Relaxed surfaces of Ni4SiGe (P21/m)

Miller indices refer to the conventional cell with roughly a = 5.0 Å, b = 3.7 Å, c = 7.1 Å, beta = 90.3°. A slab's termination, or an adsorbate's site, needn't be the most stable one. Unless it was free, the lattice is the bulk crystal's, which may come from another functional.

A (100) slab (4 Ge, 16 Ni and 4 Si atoms), relaxed in r2SCAN:
24
Lattice="3.7304 0 0 0 7.1033 0 0 0 23.5758" pbc="T T F"
Ni 0.933 5.673 7.239
Ge 0.933 0.882 7.651
Ni 0.933 3.213 7.93
Si 2.798 4.487 7.895
Ni 2.798 6.733 8.455
Ni 2.798 2.1 9.039
Ni 0.933 5.032 9.579
Ni 0.933 0.514 10.054
Si 0.933 2.8 10.283
Ge 2.798 6.295 10.723
Ni 2.798 3.974 11.007
Ni 2.798 1.497 11.489
Ni 0.933 5.606 12.087
Ni 0.933 3.13 12.569
Ge 0.933 0.808 12.853
Si 2.798 4.303 13.293
Ni 2.798 6.589 13.521
Ni 2.798 2.071 13.997
Ni 0.933 5.004 14.537
Ni 0.933 0.37 15.121
Ni 2.798 3.89 15.645
Si 0.933 2.617 15.68
Ge 2.798 6.221 15.925
Ni 2.798 1.43 16.337

A (100) slab with H added as an adsorbate (8 Ge, 1 H, 32 Ni and 8 Si atoms), relaxed in r2SCAN with the first 24 atoms held:
49
Lattice="-7.4608 0 0 -3.7304 -7.1033 0 0 0 23.5758" pbc="T T F"
Ni -6.528 -1.43 5.989
Ni -2.798 -1.43 5.989
Ge -10.259 -6.221 6.401
Ge -6.528 -6.221 6.401
Si -8.393 -2.617 6.645
Si -4.663 -2.617 6.645
Ni -6.528 -3.89 6.68
Ni -2.798 -3.89 6.68
Ni -4.663 -0.37 7.205
Ni -0.933 -0.37 7.205
Ni -8.393 -5.004 7.789
Ni -4.663 -5.004 7.789
Ni -6.528 -2.071 8.329
Ni -2.798 -2.071 8.329
Ni -10.259 -6.589 8.804
Ni -6.528 -6.589 8.804
Si -6.528 -4.303 9.033
Si -2.798 -4.303 9.033
Ge -4.663 -0.808 9.473
Ge -0.933 -0.808 9.473
Ni -8.393 -3.13 9.757
Ni -4.663 -3.13 9.757
Ni -8.393 -5.606 10.239
Ni -4.663 -5.606 10.239
Ni -6.535 -1.485 10.84
Ni -2.791 -1.485 10.84
Ni -6.528 -3.968 11.313
Ni -2.797 -3.968 11.314
Ge -10.267 -6.293 11.611
Ge -6.519 -6.292 11.613
Si -8.393 -2.776 12.037
Si -4.663 -2.779 12.042
Ni -4.663 -0.492 12.281
Ni -0.933 -0.517 12.313
Ni -8.391 -5.01 12.729
Ni -4.662 -4.99 12.734
Ni -6.486 -2.121 13.286
Ni -2.84 -2.12 13.285
Ni -10.278 -6.726 13.886
Ni -6.51 -6.726 13.888
Si -6.541 -4.465 14.337
Si -2.791 -4.464 14.329
Ni -8.396 -3.168 14.382
Ni -4.666 -3.216 14.579
Ge -4.664 -0.872 14.696
Ge -0.933 -0.837 14.73
Ni -8.397 -5.646 15.048
Ni -4.663 -5.59 15.144
H -4.631 -4.15 15.912

A (100) slab with Cl added as an adsorbate (1 Cl, 8 Ge, 32 Ni and 8 Si atoms), relaxed in r2SCAN with the first 24 atoms held:
49
Lattice="-7.4608 0 0 -3.7304 -7.1033 0 0 0 23.5758" pbc="T T F"
Ni -6.528 -1.43 5.989
Ni -2.798 -1.43 5.989
Ge -10.259 -6.221 6.401
Ge -6.528 -6.221 6.401
Si -8.393 -2.617 6.645
Si -4.663 -2.617 6.645
Ni -6.528 -3.89 6.68
Ni -2.798 -3.89 6.68
Ni -4.663 -0.37 7.205
Ni -0.933 -0.37 7.205
Ni -8.393 -5.004 7.789
Ni -4.663 -5.004 7.789
Ni -6.528 -2.071 8.329
Ni -2.798 -2.071 8.329
Ni -10.259 -6.589 8.804
Ni -6.528 -6.589 8.804
Si -6.528 -4.303 9.033
Si -2.798 -4.303 9.033
Ge -4.663 -0.808 9.473
Ge -0.933 -0.808 9.473
Ni -8.393 -3.13 9.757
Ni -4.663 -3.13 9.757
Ni -8.393 -5.606 10.239
Ni -4.663 -5.606 10.239
Ni -6.528 -1.528 10.834
Ni -2.798 -1.509 10.831
Ni -6.528 -3.984 11.299
Ni -2.798 -3.978 11.378
Ge -10.259 -6.316 11.503
Ge -6.528 -6.31 11.611
Si -8.371 -2.804 12.047
Si -4.685 -2.804 12.047
Ni -4.656 -0.515 12.239
Ni -0.939 -0.515 12.24
Ni -8.323 -5.048 12.779
Ni -4.734 -5.048 12.779
Ni -6.528 -2.057 13.299
Ni -2.798 -2.046 13.28
Ni -10.259 -6.714 13.732
Ni -6.528 -6.64 13.943
Si -2.798 -4.364 13.991
Ni -8.372 -3.178 14.404
Ni -4.684 -3.178 14.404
Si -6.528 -4.488 14.534
Ge -4.638 -0.834 14.636
Ge -0.957 -0.834 14.637
Ni -8.61 -5.616 15.177
Ni -4.446 -5.616 15.177
Cl -10.258 -5.564 16.76

A (100) slab with Cl added as an adsorbate (1 Cl, 8 Ge, 32 Ni and 8 Si atoms), relaxed in r2SCAN with the first 24 atoms held:
49
Lattice="-7.4608 0 0 -3.7304 -7.1033 0 0 0 23.5758" pbc="T T F"
Ni -6.528 -1.43 5.989
Ni -2.798 -1.43 5.989
Ge -10.259 -6.221 6.401
Ge -6.528 -6.221 6.401
Si -8.393 -2.617 6.645
Si -4.663 -2.617 6.645
Ni -6.528 -3.89 6.68
Ni -2.798 -3.89 6.68
Ni -4.663 -0.37 7.205
Ni -0.933 -0.37 7.205
Ni -8.393 -5.004 7.789
Ni -4.663 -5.004 7.789
Ni -6.528 -2.071 8.329
Ni -2.798 -2.071 8.329
Ni -10.259 -6.589 8.804
Ni -6.528 -6.589 8.804
Si -6.528 -4.303 9.033
Si -2.798 -4.303 9.033
Ge -4.663 -0.808 9.473
Ge -0.933 -0.808 9.473
Ni -8.393 -3.13 9.757
Ni -4.663 -3.13 9.757
Ni -8.393 -5.606 10.239
Ni -4.663 -5.606 10.239
Ni -6.542 -1.503 10.842
Ni -2.784 -1.503 10.843
Ni -6.525 -3.977 11.326
Ni -2.801 -3.977 11.326
Ge -10.269 -6.303 11.579
Ge -6.517 -6.304 11.578
Si -8.394 -2.774 12.034
Si -4.663 -2.784 12.034
Ni -4.663 -0.499 12.244
Ni -0.932 -0.516 12.295
Ni -8.393 -5.025 12.712
Ni -4.663 -4.975 12.787
Ni -6.467 -2.133 13.293
Ni -2.859 -2.131 13.293
Ni -10.285 -6.729 13.853
Ni -6.502 -6.728 13.852
Si -6.533 -4.457 14.222
Si -2.793 -4.458 14.221
Ni -8.394 -3.168 14.367
Ni -4.663 -3.199 14.731
Ge -4.663 -0.85 14.655
Ge -0.933 -0.845 14.717
Ni -8.394 -5.629 15.016
Ni -4.663 -5.624 15.184
Cl -4.662 -4.105 16.821

A (100) slab (8 Ge, 32 Ni and 8 Si atoms), relaxed in r2SCAN with the first 24 atoms held:
48
Lattice="-7.4608 0 0 -3.7304 -7.1033 0 0 0 23.5758" pbc="T T F"
Ni -6.528 -1.43 5.989
Ni -2.798 -1.43 5.989
Ge -10.259 -6.221 6.401
Ge -6.528 -6.221 6.401
Si -8.393 -2.617 6.645
Si -4.663 -2.617 6.645
Ni -6.528 -3.89 6.68
Ni -2.798 -3.89 6.68
Ni -4.663 -0.37 7.205
Ni -0.933 -0.37 7.205
Ni -8.393 -5.004 7.789
Ni -4.663 -5.004 7.789
Ni -6.528 -2.071 8.329
Ni -2.798 -2.071 8.329
Ni -10.259 -6.589 8.804
Ni -6.528 -6.589 8.804
Si -6.528 -4.303 9.033
Si -2.798 -4.303 9.033
Ge -4.663 -0.808 9.473
Ge -0.933 -0.808 9.473
Ni -8.393 -3.13 9.757
Ni -4.663 -3.13 9.757
Ni -8.393 -5.606 10.239
Ni -4.663 -5.606 10.239
Ni -6.528 -1.496 10.836
Ni -2.798 -1.495 10.836
Ni -6.528 -3.972 11.318
Ni -2.798 -3.972 11.319
Ge -10.259 -6.293 11.601
Ge -6.528 -6.293 11.601
Si -8.393 -2.798 12.043
Si -4.663 -2.798 12.043
Ni -4.663 -0.513 12.272
Ni -0.932 -0.513 12.272
Ni -8.394 -5.03 12.748
Ni -4.662 -5.03 12.749
Ni -6.528 -2.094 13.286
Ni -2.798 -2.096 13.286
Ni -10.259 -6.726 13.87
Ni -6.528 -6.725 13.87
Si -6.528 -4.479 14.437
Si -2.798 -4.479 14.434
Ni -8.393 -3.207 14.395
Ni -4.663 -3.207 14.395
Ge -4.663 -0.875 14.674
Ge -0.932 -0.875 14.675
Ni -8.393 -5.668 15.089
Ni -4.663 -5.668 15.089

A (210) slab with H added as an adsorbate (10 Ge, 1 H, 40 Ni and 10 Si atoms), relaxed in r2SCAN with the first 30 atoms held:
61
Lattice="7.1033 0 0 -0.0416 9.0008 0 0 0 23.0735" pbc="T T F"
Ge 0.838 5.805 5.624
Si 2.682 1.319 5.76
Ni 1.499 3.459 5.926
Ni 2.188 8.043 5.943
Ni 0.465 1.036 5.979
Ge 6.254 2.953 6.142
Ni 3.114 5.546 6.083
Ni 6.649 7.62 6.345
Ni 4.867 0.706 6.438
Ni 3.945 3.086 6.416
Ni 5.615 5.279 6.418
Si 4.379 7.412 6.433
Ni 2.097 2.053 7.933
Si 2.688 4.315 7.87
Ni 1.499 6.54 7.93
Ge 0.792 8.844 7.879
Ni 0.385 4.193 7.979
Ni 3.129 8.654 8.114
Ni 6.567 1.785 8.254
Ni 3.948 6.205 8.417
Si 4.322 1.609 8.512
Ge 6.295 6.136 8.494
Ni 5.579 8.424 8.535
Ni 4.965 3.885 8.553
Ge 0.779 2.915 9.885
Ni 1.5 0.642 10.028
Ni 2.097 5.138 9.953
Si 2.737 7.4 9.967
Ni 3.123 2.772 10.134
Ni 0.455 7.278 10.141
Ni 6.603 4.812 10.425
Ni 3.976 0.324 10.459
Ni 5.6 2.45 10.55
Si 4.328 4.682 10.614
Ni 4.967 6.949 10.62
Ge 6.321 0.178 10.679
Ni 1.464 3.678 12.031
Ni 2.08 8.206 12.017
Si 2.768 1.485 12.087
Ni 3.125 5.896 12.147
Ge 0.771 5.954 12.059
Ni 0.525 1.305 12.306
Ni 3.91 3.433 12.476
Ni 6.664 7.888 12.581
Ni 5.018 1.063 12.652
Ge 6.264 3.25 12.715
Ni 5.579 5.535 12.651
Si 4.363 7.797 12.688
Ni 3.13 0.026 14.14
Si 2.695 4.719 14.128
Ni 1.433 6.778 14.138
Ni 2.188 2.432 14.193
Ni 0.428 4.422 14.333
Ge 0.824 0.094 14.418
Ni 3.963 6.57 14.483
Ni 6.631 2.026 14.629
Ni 4.855 4.045 14.638
Ni 5.539 8.645 14.633
Si 4.387 1.773 14.825
Ge 6.234 6.3 14.942
H 0.757 3.01 15.166

A (210) slab with H added as an adsorbate (10 Ge, 1 H, 40 Ni and 10 Si atoms), relaxed in r2SCAN with the first 30 atoms held:
61
Lattice="7.1033 0 0 -0.0416 9.0008 0 0 0 23.0735" pbc="T T F"
Ge 0.838 5.805 5.624
Si 2.682 1.319 5.76
Ni 1.499 3.459 5.926
Ni 2.188 8.043 5.943
Ni 0.465 1.036 5.979
Ge 6.254 2.953 6.142
Ni 3.114 5.546 6.083
Ni 6.649 7.62 6.345
Ni 4.867 0.706 6.438
Ni 3.945 3.086 6.416
Ni 5.615 5.279 6.418
Si 4.379 7.412 6.433
Ni 2.097 2.053 7.933
Si 2.688 4.315 7.87
Ni 1.499 6.54 7.93
Ge 0.792 8.844 7.879
Ni 0.385 4.193 7.979
Ni 3.129 8.654 8.114
Ni 6.567 1.785 8.254
Ni 3.948 6.205 8.417
Si 4.322 1.609 8.512
Ge 6.295 6.136 8.494
Ni 5.579 8.424 8.535
Ni 4.965 3.885 8.553
Ge 0.779 2.915 9.885
Ni 1.5 0.642 10.028
Ni 2.097 5.138 9.953
Si 2.737 7.4 9.967
Ni 3.123 2.772 10.134
Ni 0.455 7.278 10.141
Ni 3.981 0.318 10.448
Ni 6.605 4.81 10.432
Ni 5.595 2.44 10.529
Si 4.324 4.68 10.621
Ni 4.965 6.946 10.625
Ge 6.326 0.173 10.686
Ni 1.485 3.685 12.048
Ni 2.083 8.206 12.013
Si 2.775 1.482 12.066
Ge 0.772 5.963 12.068
Ni 3.119 5.886 12.162
Ni 0.527 1.313 12.324
Ni 3.935 3.429 12.502
Ni 5.016 1.05 12.631
Ni 5.571 5.543 12.65
Ni 6.672 7.897 12.604
Ge 6.29 3.266 12.65
Si 4.361 7.785 12.699
Ni 2.18 2.387 14.133
Ni 1.462 6.809 14.139
Ni 3.073 8.997 14.146
Si 2.7 4.687 14.159
Ni 0.406 4.471 14.3
Ge 0.812 0.155 14.454
Ni 3.976 6.548 14.501
Ni 6.573 2.093 14.617
Ni 5.527 8.692 14.64
Ni 4.924 4.037 14.675
Si 4.339 1.778 14.763
Ge 6.27 6.404 14.897
H 6.542 3.557 15.37

A (210) slab with H added as an adsorbate (10 Ge, 1 H, 40 Ni and 10 Si atoms), relaxed in r2SCAN with the first 30 atoms held:
61
Lattice="7.1033 0 0 -0.0416 9.0008 0 0 0 23.0735" pbc="T T F"
Ge 0.838 5.805 5.624
Si 2.682 1.319 5.76
Ni 1.499 3.459 5.926
Ni 2.188 8.043 5.943
Ni 0.465 1.036 5.979
Ge 6.254 2.953 6.142
Ni 3.114 5.546 6.083
Ni 6.649 7.62 6.345
Ni 4.867 0.706 6.438
Ni 3.945 3.086 6.416
Ni 5.615 5.279 6.418
Si 4.379 7.412 6.433
Ni 2.097 2.053 7.933
Si 2.688 4.315 7.87
Ni 1.499 6.54 7.93
Ge 0.792 8.844 7.879
Ni 0.385 4.193 7.979
Ni 3.129 8.654 8.114
Ni 6.567 1.785 8.254
Ni 3.948 6.205 8.417
Si 4.322 1.609 8.512
Ge 6.295 6.136 8.494
Ni 5.579 8.424 8.535
Ni 4.965 3.885 8.553
Ge 0.779 2.915 9.885
Ni 1.5 0.642 10.028
Ni 2.097 5.138 9.953
Si 2.737 7.4 9.967
Ni 3.123 2.772 10.134
Ni 0.455 7.278 10.141
Ni 3.98 0.315 10.444
Ni 6.604 4.812 10.441
Ni 5.602 2.444 10.55
Si 4.32 4.688 10.61
Ni 4.97 6.946 10.604
Ge 6.323 0.169 10.694
Ni 1.491 3.679 12.032
Ni 2.092 8.23 12.034
Si 2.773 1.49 12.05
Ge 0.765 5.964 12.076
Ni 3.112 5.899 12.163
Ni 0.519 1.322 12.303
Ni 3.933 3.434 12.477
Ni 4.997 1.029 12.645
Ni 5.55 5.569 12.638
Ni 6.662 7.903 12.627
Ge 6.273 3.264 12.691
Si 4.35 7.796 12.66
Ni 2.212 2.376 14.117
Ni 1.46 6.808 14.144
Ni 0.459 4.443 14.23
Si 2.715 4.694 14.151
Ni 3.115 9 14.225
Ge 0.828 0.152 14.423
Ni 3.995 6.585 14.516
Ni 6.616 2.06 14.592
Ni 4.911 4.112 14.632
Ni 5.528 8.615 14.702
Si 4.396 1.853 14.76
Ge 6.288 6.26 14.921
H 4.01 8.061 15.341

A (210) slab with Cl added as an adsorbate (1 Cl, 10 Ge, 40 Ni and 10 Si atoms), relaxed in r2SCAN with the first 30 atoms held:
61
Lattice="7.1033 0 0 -0.0416 9.0008 0 0 0 23.0735" pbc="T T F"
Ge 0.838 5.805 5.624
Si 2.682 1.319 5.76
Ni 1.499 3.459 5.926
Ni 2.188 8.043 5.943
Ni 0.465 1.036 5.979
Ge 6.254 2.953 6.142
Ni 3.114 5.546 6.083
Ni 6.649 7.62 6.345
Ni 4.867 0.706 6.438
Ni 3.945 3.086 6.416
Ni 5.615 5.279 6.418
Si 4.379 7.412 6.433
Ni 2.097 2.053 7.933
Si 2.688 4.315 7.87
Ni 1.499 6.54 7.93
Ge 0.792 8.844 7.879
Ni 0.385 4.193 7.979
Ni 3.129 8.654 8.114
Ni 6.567 1.785 8.254
Ni 3.948 6.205 8.417
Si 4.322 1.609 8.512
Ge 6.295 6.136 8.494
Ni 5.579 8.424 8.535
Ni 4.965 3.885 8.553
Ge 0.779 2.915 9.885
Ni 1.5 0.642 10.028
Ni 2.097 5.138 9.953
Si 2.737 7.4 9.967
Ni 3.123 2.772 10.134
Ni 0.455 7.278 10.141
Ni 3.982 0.317 10.448
Ni 6.603 4.81 10.435
Ni 5.6 2.445 10.539
Si 4.329 4.676 10.617
Ni 4.967 6.934 10.638
Ge 6.327 0.179 10.678
Si 2.767 1.477 12.05
Ni 2.081 8.198 12.004
Ni 1.461 3.687 12.059
Ge 0.773 5.955 12.054
Ni 3.127 5.875 12.16
Ni 0.523 1.301 12.345
Ni 3.929 3.426 12.493
Ni 5.016 1.04 12.631
Ni 6.669 7.887 12.59
Ge 6.281 3.245 12.691
Ni 5.584 5.515 12.687
Si 4.355 7.764 12.707
Ni 2.168 2.36 14.113
Si 2.678 4.665 14.133
Ni 1.501 6.784 14.113
Ni 3.023 8.93 14.157
Ni 0.408 4.459 14.338
Ge 0.776 0.11 14.443
Ni 3.998 6.498 14.507
Ni 5.469 8.681 14.624
Si 4.265 1.695 14.734
Ni 6.534 2.027 14.657
Ni 4.803 3.922 14.706
Ge 6.324 6.492 14.828
Cl 6.492 3.569 16.299

A (210) slab with Cl added as an adsorbate (1 Cl, 10 Ge, 40 Ni and 10 Si atoms), relaxed in r2SCAN with the first 30 atoms held:
61
Lattice="7.1033 0 0 -0.0416 9.0008 0 0 0 23.0735" pbc="T T F"
Ge 0.838 5.805 5.624
Si 2.682 1.319 5.76
Ni 1.499 3.459 5.926
Ni 2.188 8.043 5.943
Ni 0.465 1.036 5.979
Ge 6.254 2.953 6.142
Ni 3.114 5.546 6.083
Ni 6.649 7.62 6.345
Ni 4.867 0.706 6.438
Ni 3.945 3.086 6.416
Ni 5.615 5.279 6.418
Si 4.379 7.412 6.433
Ni 2.097 2.053 7.933
Si 2.688 4.315 7.87
Ni 1.499 6.54 7.93
Ge 0.792 8.844 7.879
Ni 0.385 4.193 7.979
Ni 3.129 8.654 8.114
Ni 6.567 1.785 8.254
Ni 3.948 6.205 8.417
Si 4.322 1.609 8.512
Ge 6.295 6.136 8.494
Ni 5.579 8.424 8.535
Ni 4.965 3.885 8.553
Ge 0.779 2.915 9.885
Ni 1.5 0.642 10.028
Ni 2.097 5.138 9.953
Si 2.737 7.4 9.967
Ni 3.123 2.772 10.134
Ni 0.455 7.278 10.141
Ni 6.605 4.811 10.421
Ni 3.977 0.325 10.483
Ni 5.603 2.453 10.56
Si 4.335 4.679 10.606
Ni 4.976 6.945 10.623
Ge 6.326 0.184 10.674
Ge 0.764 5.954 12.049
Ni 2.06 8.204 12.01
Si 2.758 1.485 12.099
Ni 1.438 3.682 12.064
Ni 3.128 5.905 12.118
Ni 0.518 1.299 12.338
Ni 3.903 3.432 12.451
Ni 6.636 7.873 12.57
Ni 5.03 1.063 12.677
Ge 6.259 3.233 12.743
Ni 5.584 5.514 12.672
Si 4.337 7.8 12.674
Si 2.638 4.722 14.056
Ni 1.413 6.77 14.124
Ni 2.198 2.428 14.195
Ni 3.038 8.984 14.154
Ge 0.771 0.048 14.383
Ni 0.345 4.443 14.395
Ni 3.921 6.549 14.458
Ni 4.759 4.02 14.622
Ni 5.476 8.611 14.627
Ni 6.524 1.979 14.691
Si 4.304 1.742 14.807
Ge 6.191 6.344 14.936
Cl 0.729 2.992 16.172

A (210) slab with Cl added as an adsorbate (1 Cl, 10 Ge, 40 Ni and 10 Si atoms), relaxed in r2SCAN with the first 30 atoms held:
61
Lattice="7.1033 0 0 -0.0416 9.0008 0 0 0 23.0735" pbc="T T F"
Ge 0.838 5.805 5.624
Si 2.682 1.319 5.76
Ni 1.499 3.459 5.926
Ni 2.188 8.043 5.943
Ni 0.465 1.036 5.979
Ge 6.254 2.953 6.142
Ni 3.114 5.546 6.083
Ni 6.649 7.62 6.345
Ni 4.867 0.706 6.438
Ni 3.945 3.086 6.416
Ni 5.615 5.279 6.418
Si 4.379 7.412 6.433
Ni 2.097 2.053 7.933
Si 2.688 4.315 7.87
Ni 1.499 6.54 7.93
Ge 0.792 8.844 7.879
Ni 0.385 4.193 7.979
Ni 3.129 8.654 8.114
Ni 6.567 1.785 8.254
Ni 3.948 6.205 8.417
Si 4.322 1.609 8.512
Ge 6.295 6.136 8.494
Ni 5.579 8.424 8.535
Ni 4.965 3.885 8.553
Ge 0.779 2.915 9.885
Ni 1.5 0.642 10.028
Ni 2.097 5.138 9.953
Si 2.737 7.4 9.967
Ni 3.123 2.772 10.134
Ni 0.455 7.278 10.141
Ni 6.606 4.81 10.43
Ni 3.983 0.322 10.459
Ni 5.601 2.441 10.549
Si 4.324 4.707 10.589
Ni 4.97 6.964 10.612
Ge 6.319 0.18 10.698
Ni 1.475 3.663 12.04
Ni 2.093 8.206 12.02
Si 2.786 1.485 12.065
Ni 3.111 5.893 12.149
Ge 0.767 5.954 12.082
Ni 0.537 1.309 12.308
Ni 3.928 3.462 12.422
Ni 5.563 5.562 12.626
Ni 6.685 7.901 12.585
Ni 4.995 1.055 12.704
Ge 6.257 3.247 12.687
Si 4.38 7.783 12.69
Ni 2.283 2.363 14.128
Si 2.67 4.664 14.124
Ni 0.4 4.442 14.228
Ni 1.434 6.802 14.161
Ni 3.14 8.996 14.159
Ge 0.866 0.14 14.412
Ni 3.944 6.527 14.465
Ni 6.584 2.02 14.573
Ni 4.848 3.986 14.592
Ni 5.573 8.58 14.648
Ge 6.205 6.235 14.957
Si 4.391 1.7 15.139
Cl 4.195 1.626 17.228
